Relaxed structures from a DFT study of randomly placed C atoms on Si sites in CoSi (P213); 3.1 per 100 lattice sites, or 6% of the Si sites

They can include metastable forms, forms that only their symmetry keeps from distorting, and reference structures, such as a clean host or a free molecule. Many lattices were held, and may come from another functional. Learned potentials proposed many of the starting structures, and made any amorphous part.

A periodic cell (6 C, 96 Co and 90 Si atoms), relaxed in PBEsol with the lattice free:
192
Lattice="-0.0326 -8.7194 -8.712 0.0328 -8.7858 8.7785 -13.1057 0.0001 -0.0489" pbc="T T T"
Co -4.347 -8.396 -8.36
C -5.959 -7.731 -7.724
Co -9.387 -10.263 -7.172
Co -0.705 -10.254 -7.159
Si -10.225 -8.047 -7.238
Si -1.563 -7.998 -7.149
Si -12.479 -11.575 -5.855
Co -7.196 -9.354 -5.893
Co -11.584 -9.337 -5.94
Co -2.849 -9.344 -5.905
Si -3.765 -7.272 -5.914
Si -8.01 -7.218 -5.892
Si -8.093 -11.568 -5.834
Si -12.431 -7.236 -5.831
Si -5.086 -9.388 -5.082
Si -9.412 -5.042 -5.055
Co -5.947 -11.568 -4.982
Co -1.566 -11.563 -4.955
Si -9.43 -9.385 -5.032
Si -0.716 -9.414 -5.033
Co -10.279 -7.184 -5.001
Co -5.905 -7.152 -4.997
Co -10.519 -11.343 -4.785
Co -1.845 -6.91 -4.843
Co -3.639 -3.94 -3.798
Co -12.513 -12.517 -3.71
Co -3.727 -12.482 -3.688
Co -8.158 -12.449 -3.733
Si -7.253 -10.218 -3.682
Si -2.877 -10.24 -3.666
Co -12.419 -8.239 -3.739
Co -8.074 -8.064 -3.733
Co -3.73 -8.116 -3.719
Si -11.6 -5.87 -3.697
Si -7.205 -5.849 -3.697
Co -12.449 -3.722 -3.741
Co -8.074 -3.718 -3.74
C -11.72 -10.13 -3.562
C -2.966 -5.835 -3.511
Si -5.897 -12.409 -2.87
Si -10.199 -8.052 -2.868
Si -1.499 -8.065 -2.868
Si -5.853 -8.044 -2.875
Co -4.852 -5.921 -2.882
Si -10.221 -3.671 -2.87
Si -5.807 -3.709 -2.901
Si -1.457 -3.689 -2.87
Co -9.408 -14.665 -2.804
Si -10.284 -12.423 -2.824
Si -1.507 -12.443 -2.791
Co -9.366 -10.28 -2.796
Co -5.011 -10.281 -2.815
Co -0.52 -10.309 -2.836
Co -0.596 -5.961 -2.807
Co -9.357 -5.903 -2.823
Co -0.674 -14.701 -2.714
Co -11.564 -9.458 -1.677
Co -2.793 -5.095 -1.69
Co -7.24 -13.725 -1.559
Co -11.547 -5.013 -1.554
Co -7.145 -4.997 -1.56
Si -12.434 -15.995 -1.45
Co -11.583 -13.785 -1.487
Co -2.835 -13.76 -1.454
Si -12.445 -11.671 -1.481
Si -8.08 -11.595 -1.487
Si -3.681 -11.61 -1.484
Co -7.189 -9.367 -1.534
Co -2.781 -9.43 -1.521
Si -12.408 -7.273 -1.526
Si -3.665 -7.3 -1.494
Si -8.039 -7.231 -1.5
Si -12.412 -2.857 -1.515
Si -8.027 -2.861 -1.5
Si -3.64 -2.912 -1.522
Si -5.099 -13.768 -0.752
C -5.204 -0.922 -0.833
Co -5.988 -15.83 -0.676
Si -9.433 -13.809 -0.656
Si -0.667 -9.477 -0.659
Si -9.441 -9.431 -0.682
Si -5.053 -9.438 -0.673
Si -5.019 -5.08 -0.71
Si -0.675 -5.076 -0.682
Si -9.414 -5.05 -0.681
Co -5.859 -2.748 -0.662
Si -9.363 -0.667 -0.673
Co -10.249 -15.977 -0.588
Si -0.721 -13.872 -0.557
Co -10.32 -11.583 -0.605
Co -5.934 -11.557 -0.635
Co -10.287 -7.207 -0.644
Co -5.894 -7.199 -0.644
Co -1.535 -7.229 -0.622
Co -10.266 -2.805 -0.643
Co -1.546 -2.847 -0.639
Si -0.738 -0.656 -0.641
Co -1.544 -11.638 -0.465
Co -1.83 -15.816 -0.346
Co -12.48 -16.867 0.644
C -2.999 -14.371 0.605
Co -3.813 -12.563 0.581
Co -12.469 -8.16 0.617
Co -8.103 -8.104 0.642
Co -3.701 -3.792 0.596
Co -12.468 -3.731 0.621
Co -8.092 -3.723 0.635
Co -7.884 -16.833 0.703
Si -11.59 -14.64 0.723
Si -7.237 -14.577 0.706
Co -12.581 -12.509 0.697
Co -8.105 -12.467 0.66
Si -11.619 -10.276 0.697
Si -2.893 -10.277 0.719
Si -7.242 -10.242 0.697
Co -3.719 -8.133 0.654
Si -11.602 -5.878 0.675
Si -7.235 -5.876 0.68
Si -2.846 -5.909 0.692
Si -11.61 -1.491 0.671
Si -7.158 -1.492 0.729
Si -2.913 -1.499 0.66
Co -4.878 -14.815 1.43
C -1.319 -12.335 1.397
Si -10.234 -12.45 1.534
Si -5.869 -12.437 1.505
Si -10.243 -8.071 1.505
Si -5.868 -8.072 1.507
Si -1.492 -8.103 1.53
Co -9.384 -5.913 1.549
Co -4.994 -5.938 1.544
Si -10.249 -3.659 1.513
Si -5.861 -3.726 1.483
Si -1.498 -3.701 1.51
Co -9.347 -14.691 1.58
Co -0.679 -10.464 1.594
Co -9.378 -10.304 1.561
Co -5.003 -10.314 1.565
Co -0.628 -5.949 1.568
Co -4.976 -1.687 1.61
Co -0.536 -14.779 1.673
Co -2.546 -13.587 2.288
Co -7.136 -13.769 2.828
Co -11.563 -9.418 2.833
Co -7.174 -9.405 2.847
Co -11.548 -5.001 2.821
Co -7.209 -5.015 2.821
Co -2.8 -5.043 2.842
Co -11.524 -13.767 2.861
Si -3.637 -11.678 2.855
Si -12.401 -11.648 2.916
Si -8.023 -11.626 2.901
Co -2.801 -9.432 2.853
Si -12.419 -7.269 2.865
Si -8.057 -7.255 2.869
Si -3.673 -7.271 2.888
Si -3.663 -2.916 2.882
Si -4.969 -13.866 3.597
Si -0.699 -13.774 3.723
Si -5.026 -9.466 3.709
Si -0.673 -9.477 3.738
Si -9.41 -9.45 3.701
Co -10.284 -7.221 3.733
Co -5.909 -7.222 3.728
Si -5.046 -5.071 3.678
Si -0.673 -5.089 3.721
Si -9.446 -5.049 3.694
Co -10.252 -11.59 3.765
Co -5.841 -11.611 3.766
Co -1.549 -11.609 3.789
Co -1.534 -7.235 3.764
Co -3.718 -8.155 5.033
Co -12.461 -8.133 5.02
Co -8.076 -8.143 5.012
Si -7.243 -5.883 5.032
Si -11.579 -10.269 5.088
Si -7.187 -10.281 5.084
Si -2.846 -10.304 5.112
Si -11.603 -5.898 5.06
Si -2.846 -5.907 5.092
Si -10.22 -8.093 5.881
Si -5.854 -8.071 5.853
Si -1.506 -8.085 5.936
Co -5 -5.929 5.877
Co -9.318 -10.311 5.961
Co -0.614 -10.313 5.994
Co -4.963 -10.318 6.06
Co -11.522 -9.407 7.228
Co -2.793 -9.398 7.242
Si -8.047 -7.289 7.212
Co -7.012 -9.431 7.258
Si -3.748 -7.288 7.256

A periodic cell (6 C, 96 Co and 90 Si atoms), relaxed in PBEsol with the lattice free:
192
Lattice="4.3953 -8.7521 4.397 13.0993 4.3525 0.0394 0.032 4.3752 13.1575" pbc="T T T"
Co 5.012 0.611 0.661
Si 10.232 2.845 0.703
Si 2.867 0.643 1.539
Si 11.607 0.648 1.536
Si 7.226 0.712 1.51
Co 3.756 -1.562 1.593
Co 8.073 2.822 1.56
Co 12.473 2.781 1.585
Co 10.285 -0.658 2.842
Co 10.282 3.698 2.833
Si 5.092 -2.875 2.907
Si 9.453 -2.884 2.899
Co 1.545 -0.653 2.864
Co 14.687 -0.676 2.891
Co 5.995 -0.626 2.891
Si 5.031 1.464 2.93
Si 9.392 1.479 2.883
Si 13.797 1.461 2.93
C 7.933 -0.645 3.485
Si 3.763 -5.058 3.746
Si 8.043 -5.106 3.746
Co 7.267 -2.588 3.741
Si 3.686 -0.732 3.735
Si 12.412 -0.717 3.738
Si 8.009 3.643 3.704
Si 12.393 3.618 3.724
Co 2.863 -2.863 3.773
Co 11.551 -2.865 3.8
Co 15.968 -2.857 3.798
Co 7.154 1.501 3.779
Co 11.517 1.5 3.785
Co 2.787 1.455 3.939
Co 9.176 0.43 4.882
Co 5.052 -8.146 5.044
Si 5.944 -5.898 5.141
Si 10.21 -5.871 5.099
Co 13.757 -3.76 5.056
Co 5.294 -3.7 5.085
Co 9.125 -3.711 5.079
Si 10.186 -1.555 5.088
Si 1.517 -1.474 5.077
Si 14.624 -1.529 5.111
Si 5.868 -1.44 5.137
Co 4.869 0.635 5.118
Co 13.758 0.609 5.055
Si 5.834 2.836 5.101
Si 10.249 2.894 5.094
Co 13.517 4.981 5.089
C 7.229 -3.283 5.487
C 11.691 5.205 5.688
C 3.004 0.774 5.779
Co 3.776 -5.935 5.949
Si 2.929 -3.709 5.892
Si 11.583 -3.707 5.929
Si 16.002 -3.726 5.936
Si 7.206 0.667 5.932
Si 11.578 0.651 5.894
Co 8.115 -6.03 6.018
Co 8.033 -1.675 6.029
Co 3.776 -1.599 5.971
Co 12.455 -1.572 5.961
Co 3.645 2.639 6.011
Co 8.15 2.801 5.972
Co 12.478 2.775 5.991
Co 1.838 -0.315 6.993
Co 10.533 4.288 6.959
Co 10.259 -5.033 7.24
Co 10.268 -0.67 7.222
Co 14.675 -0.683 7.249
Si 9.426 1.448 7.24
Co 5.905 3.706 7.224
Si 5.077 -7.266 7.313
Co 5.937 -5.055 7.273
Si 5.12 -2.895 7.284
Si 9.389 -2.915 7.341
Si 13.794 -2.904 7.269
Co 5.918 -0.62 7.282
Si 13.81 1.468 7.273
Si 0.707 1.568 7.296
Si 5.037 1.51 7.363
Si 3.698 -5.078 8.09
Si 8.03 -5.071 8.095
Co 2.822 -2.823 8.121
Co 11.539 -2.842 8.149
Si 3.714 -0.679 8.125
Si 8.062 -0.705 8.132
Si 12.424 -0.712 8.108
Co 11.548 1.554 8.118
Si 3.692 3.712 8.115
Si 8.073 3.721 8.05
Si 12.47 3.711 8.052
Co 15.92 -2.885 8.243
Co 7.185 -2.838 8.235
Co 7.228 1.557 8.151
Co 11.638 5.974 8.278
Co 2.588 1.835 8.465
Co 9.453 5.05 9.236
Co 13.687 -3.783 9.322
Co 4.994 -3.764 9.427
Co 9.415 0.643 9.418
Co 13.775 0.602 9.432
Si 10.29 2.894 9.443
Co 13.773 4.903 9.437
Si 5.833 -5.903 9.492
Co 9.381 -3.796 9.469
Si 14.553 -1.588 9.494
Si 5.887 -1.512 9.51
Si 10.261 -1.523 9.494
Co 5.019 0.641 9.451
Si 14.649 2.842 9.496
Si 5.907 2.878 9.48
C 1.458 3.006 9.629
Si 7.263 -3.712 10.312
Si 11.668 -3.694 10.332
Co 16.774 -1.708 10.35
Si 15.965 0.605 10.319
Si 2.896 0.674 10.336
Si 7.281 0.693 10.305
Si 11.636 0.657 10.286
Co 8.164 2.847 10.309
Co 12.5 2.788 10.342
Si 7.29 5.05 10.265
Si 11.689 5.034 10.334
Co 12.679 7.169 10.335
Co 3.751 -1.581 10.354
Co 8.137 -1.55 10.367
Co 12.475 -1.58 10.354
Co 3.817 2.823 10.399
Co 1.598 3.677 11.507
Co 5.952 -5 11.578
Co 5.96 -0.645 11.639
Co 10.324 -0.645 11.633
Co 5.976 3.739 11.629
Co 10.32 3.736 11.615
Si 5.091 -2.892 11.68
Si 9.458 -2.89 11.675
Co 14.659 -0.852 11.661
Si 13.824 1.431 11.676
Si 5.106 1.497 11.691
Si 9.468 1.503 11.665
Co 14.695 3.666 11.673
Si 13.845 5.798 11.707
Si 9.462 5.862 11.664
C 14.292 -2.794 11.972
Si 12.474 -0.751 12.497
Si 3.737 -0.713 12.501
Si 8.101 -0.687 12.501
Si 16.857 -0.7 12.475
Co 11.6 1.517 12.549
Si 12.467 3.641 12.507
Si 3.721 3.672 12.496
Si 8.099 3.691 12.482
Co 7.218 5.922 12.527
Co 11.605 5.894 12.54
Si 12.475 8.025 12.501
Co 7.231 -2.837 12.551
Co 11.558 -2.832 12.55
Co 2.863 1.528 12.552
Co 15.963 1.474 12.561
Co 7.254 1.56 12.557
Co 5.136 -3.885 13.819
Co 9.435 -3.744 13.83
Co 5.067 0.631 13.83
Co 9.418 0.637 13.832
Co 13.799 0.592 13.832
Co 9.403 4.995 13.815
Si 5.933 -1.519 13.874
Si 10.282 -1.511 13.879
Si 14.677 -1.504 13.928
Si 1.546 2.848 13.858
Si 14.662 2.823 13.903
Si 5.924 2.873 13.876
Si 10.276 2.855 13.873
Co 13.787 4.964 13.853
Si 7.334 -3.702 14.691
Co 3.815 -1.583 14.732
Co 12.534 -1.578 14.744
Co 8.148 -1.548 14.75
Si 16.06 0.641 14.713
Si 2.931 0.662 14.691
Si 7.296 0.703 14.699
Si 11.656 0.653 14.695
Co 12.514 2.787 14.755
Co 8.144 2.907 14.839
Co 14.731 -0.663 16.035
Co 5.99 -0.641 16.02
Co 10.308 -0.645 16.037
Si 5.128 -2.901 16.061
Si 9.478 -2.888 16.069
Si 13.848 1.477 16.08
Co 7.241 -2.871 16.927
Si 12.462 -0.7 16.889

A periodic cell (6 C, 96 Co and 90 Si atoms), relaxed in PBEsol with the lattice free:
192
Lattice="0.0244 -8.7762 -8.7788 0.0689 -8.7173 8.7199 -13.0724 -4.3034 -0.0481" pbc="T T T"
Co -12.539 -12.447 -8.096
Si -2.831 -10.264 -8.111
C -1.348 -7.985 -7.353
Si -10.204 -12.34 -7.304
Co -5.007 -10.419 -7.244
Co -0.562 -10.332 -7.207
Co -6.834 -13.475 -6.277
Co -2.589 -9.203 -6.15
Si -8.022 -11.58 -6.01
Co -7.153 -9.356 -5.985
Co -11.358 -13.692 -5.926
Si -3.598 -11.607 -5.915
Si -12.344 -11.548 -5.916
Si -3.663 -7.235 -5.913
C -9.507 -13.865 -5.217
Si -4.982 -9.445 -5.168
Co -10.145 -15.754 -5.076
Si -4.946 -13.798 -5.142
Co -1.479 -11.554 -5.056
Co -10.264 -11.451 -5.071
Co -5.879 -11.549 -5.071
Si -9.356 -9.365 -5.105
Si -0.601 -9.413 -5.094
Co -1.529 -7.189 -4.993
Co -5.885 -7.227 -4.929
Co -8.249 -12.719 -4.112
Co -12.367 -16.789 -3.813
Si -7.164 -14.62 -3.787
Co -3.627 -12.502 -3.809
Co -12.396 -12.423 -3.79
Si -11.536 -10.17 -3.756
Si -7.155 -10.225 -3.78
Si -2.782 -10.197 -3.795
Co -12.417 -8.072 -3.809
Co -3.825 -8.108 -3.752
Si -11.53 -14.564 -3.713
Si -2.789 -14.641 -3.736
Co -8.034 -8.099 -3.746
Si -2.854 -5.888 -3.696
C -5.699 -7.85 -3.061
Si -5.827 -12.474 -3.016
Si -10.17 -12.406 -2.956
Co -4.871 -10.405 -2.968
Si -10.154 -16.755 -2.947
Co -4.937 -14.66 -2.884
Si -1.432 -12.448 -2.912
Co -9.256 -10.267 -2.863
Si -1.51 -8.068 -2.879
Si -10.171 -8.015 -2.915
Co -5.025 -6.024 -2.857
Si -1.488 -3.705 -2.88
Co -9.302 -14.658 -2.835
Co -0.576 -14.699 -2.844
Co -0.616 -10.277 -2.839
Co -0.608 -5.924 -2.837
Co -6.587 -9.12 -1.854
Co -11.478 -18.069 -1.629
Co -7.112 -18.099 -1.606
Si -7.991 -15.963 -1.553
Si -12.345 -15.928 -1.557
Co -2.75 -13.794 -1.581
Co -11.492 -13.703 -1.593
Co -7.121 -13.695 -1.628
Si -3.605 -11.667 -1.574
Si -12.356 -11.555 -1.57
Si -7.958 -11.573 -1.589
Co -2.973 -9.405 -1.575
Co -11.499 -9.326 -1.606
Si -7.961 -7.22 -1.566
Co -7.17 -4.958 -1.59
Co -2.82 -5.013 -1.563
Si -3.611 -15.995 -1.535
Si -3.718 -7.26 -1.476
Si -12.37 -7.191 -1.547
Si -3.692 -2.879 -1.491
C -4.904 -9.711 -1.245
Si -9.348 -18.156 -0.769
Co -5.808 -11.366 -0.76
Si -4.984 -18.18 -0.735
Co -5.875 -15.925 -0.686
Si -9.355 -13.772 -0.735
Si -5.004 -13.785 -0.749
Si -0.642 -13.836 -0.706
Co -1.523 -11.567 -0.681
Co -10.195 -11.516 -0.714
Si -9.363 -9.362 -0.748
Si -0.691 -9.418 -0.712
Co -1.535 -7.204 -0.684
Co -10.225 -7.123 -0.661
Si -5.027 -5.056 -0.712
Si -0.661 -5.06 -0.692
Si -9.404 -5 -0.713
Co -10.218 -15.961 -0.551
Co -5.897 -7.091 -0.617
Co -1.553 -2.851 -0.632
Co -1.483 -16.02 -0.522
Co -5.914 -2.859 -0.503
Co -12.446 -16.81 0.549
Si -11.522 -18.92 0.586
Si -7.183 -18.941 0.602
Co -3.708 -16.864 0.58
Co -8.136 -16.804 0.622
Si -11.569 -14.557 0.617
Si -7.189 -14.587 0.63
Si -2.842 -14.622 0.649
Co -3.7 -12.475 0.576
Co -12.398 -12.404 0.565
Co -8.018 -12.428 0.565
Si -11.522 -10.177 0.628
Si -7.119 -10.165 0.624
Si -2.872 -10.243 0.635
Co -8.029 -8.08 0.561
Co -3.683 -8.121 0.612
Co -12.388 -8.039 0.595
Si -7.197 -5.802 0.629
Co -8.144 -3.684 0.579
Si -2.834 -5.863 0.66
Si -11.548 -5.786 0.672
Co -3.828 -3.712 0.683
C -10.022 -16.67 1.317
Si -5.799 -16.776 1.443
Si -10.156 -12.377 1.428
Si -5.817 -12.376 1.431
Si -5.787 -8.065 1.415
C -5.693 -3.537 1.382
Co -9.289 -18.948 1.457
Co -9.35 -14.753 1.489
Co -0.612 -14.799 1.522
Co -4.972 -14.643 1.509
Si -1.459 -12.428 1.464
Co -0.618 -10.282 1.517
Co -9.283 -10.222 1.478
Si -1.472 -8.052 1.469
Si -10.147 -7.958 1.476
Co -4.908 -5.948 1.526
Co -0.598 -5.912 1.534
Si -1.464 -3.67 1.497
Co -4.943 -10.285 1.569
Co -9.29 -5.764 1.698
Co -11.272 -17.857 2.553
Co -11.471 -13.685 2.745
Si -12.32 -15.888 2.775
Co -7.125 -13.719 2.765
Co -2.753 -13.749 2.776
Si -7.977 -11.558 2.81
Si -3.625 -11.606 2.846
Si -12.345 -11.54 2.804
Co -2.767 -9.379 2.807
Co -11.464 -9.289 2.779
Co -7.128 -9.328 2.791
Si -12.334 -7.152 2.833
Si -7.93 -7.164 2.807
Si -3.623 -7.241 2.839
Co -2.763 -4.985 2.802
Si -7.958 -15.941 2.855
Si -4.988 -13.773 3.641
Si -0.584 -13.787 3.614
Si -9.34 -13.746 3.616
Si -9.343 -9.35 3.634
Co -10.186 -15.856 3.701
Co -1.482 -11.567 3.703
Co -10.206 -11.5 3.666
Co -5.856 -11.545 3.708
Si -4.992 -9.397 3.664
Si -0.63 -9.422 3.666
Co -1.495 -7.186 3.72
Co -5.859 -7.149 3.692
Si -0.631 -5.043 3.681
Si -7.172 -14.561 5.008
Si -11.505 -14.543 4.996
Co -3.671 -12.478 4.992
Co -12.387 -12.406 4.955
Co -8.029 -12.419 4.957
Si -11.531 -10.171 5.005
Si -7.165 -10.19 5.018
Si -2.806 -10.236 5.038
Co -3.674 -8.086 5.001
Co -8.039 -8.033 4.961
Si -10.164 -12.356 5.816
Si -5.794 -12.393 5.841
Si -5.812 -8.017 5.846
Co -9.281 -14.587 5.879
Co -4.947 -10.268 5.917
Co -0.57 -10.286 5.906
Co -9.305 -10.214 5.869
Si -1.448 -8.053 5.872
Co -11.48 -13.673 7.156
Si -12.369 -11.547 7.21
Si -7.976 -11.544 7.196
Co -2.76 -9.357 7.189
Co -10.249 -11.495 8.052
Si -0.621 -9.446 8.056
